Relaxed surfaces of PtAg2 (P-3m1)

Miller indices refer to the conventional cell with roughly a = 2.8 Å, c = 7.2 Å. A slab's termination, or an adsorbate's site, needn't be the most stable one. Unless it was free, the lattice is the bulk crystal's, which may come from another functional.

A (0001) slab (4 Ag and 2 Pt atoms), relaxed in r2SCAN:
6
Lattice="2.8189 0 0 -1.4095 2.4413 0 0 0 26.2364" pbc="T T F"
Ag 1.409 0.814 7.193
Pt 0 0 9.562
Ag 0 1.628 11.917
Ag 1.409 0.814 14.319
Pt 0 0 16.674
Ag 0 1.628 19.043

A (01-11) slab (14 Ag and 7 Pt atoms), relaxed in r2SCAN:
21
Lattice="2.8189 0 0 -1.4095 7.5196 0 0 0 28.2599" pbc="T T F"
Ag 1.409 2.563 6.989
Ag 0 5.172 7.037
Pt 0 0.145 7.428
Ag 0 3.305 9.357
Ag 1.409 5.799 9.487
Pt 1.409 0.853 9.638
Ag 1.409 4.061 11.744
Ag 0 6.583 11.833
Pt 0 1.596 11.865
Pt 1.409 2.378 14.13
Ag 0 4.868 14.098
Ag 1.409 7.407 14.162
Pt 0 3.159 16.395
Ag 1.409 5.692 16.427
Ag 1.409 0.695 16.516
Pt 1.409 3.902 18.622
Ag 0 6.476 18.773
Ag 0 1.45 18.903
Pt 0 4.61 20.832
Ag 1.409 7.103 21.223
Ag 1.409 2.193 21.271

A (10-10) slab (12 Ag and 6 Pt atoms), relaxed in r2SCAN:
18
Lattice="2.8189 0 0 0 7.1123 0 0 0 28.2339" pbc="T T F"
Ag 0 5.568 7.184
Ag 0 2.908 8.229
Pt 1.409 0.535 8.401
Ag 1.409 4.989 9.578
Pt 0 0.135 10.665
Ag 1.409 2.528 10.954
Ag 0 4.768 12.098
Pt 1.409 0.005 12.955
Ag 0 2.393 13.58
Ag 1.409 4.719 14.654
Pt 0 7.107 15.279
Ag 1.409 2.345 16.136
Ag 0 4.584 17.28
Pt 1.409 6.977 17.569
Ag 0 2.123 18.656
Pt 0 6.577 19.833
Ag 1.409 4.204 20.005
Ag 1.409 1.545 21.05

A (01-12) slab (16 Ag and 8 Pt atoms), relaxed in r2SCAN:
24
Lattice="2.8189 0 0 0 8.6269 0 0 0 29.8205" pbc="T T F"
Ag 1.409 2.264 7.134
Pt 0 0.097 8.108
Ag 1.409 6.283 8.344
Ag 0 3.856 8.984
Pt 1.409 1.516 9.988
Ag 0 7.56 10.57
Ag 1.409 5.13 11.11
Pt 0 2.817 11.939
Ag 1.409 0.359 12.567
Ag 0 6.513 13.193
Pt 1.409 4.151 13.914
Ag 0 1.747 14.604
Ag 1.409 7.925 15.216
Pt 0 5.521 15.907
Ag 1.409 3.158 16.628
Ag 0 0.686 17.253
Pt 1.409 6.855 17.882
Ag 0 4.542 18.711
Ag 1.409 2.112 19.251
Pt 0 8.156 19.833
Ag 1.409 5.816 20.836
Ag 0 3.389 21.477
Pt 1.409 0.947 21.712
Ag 0 7.407 22.687
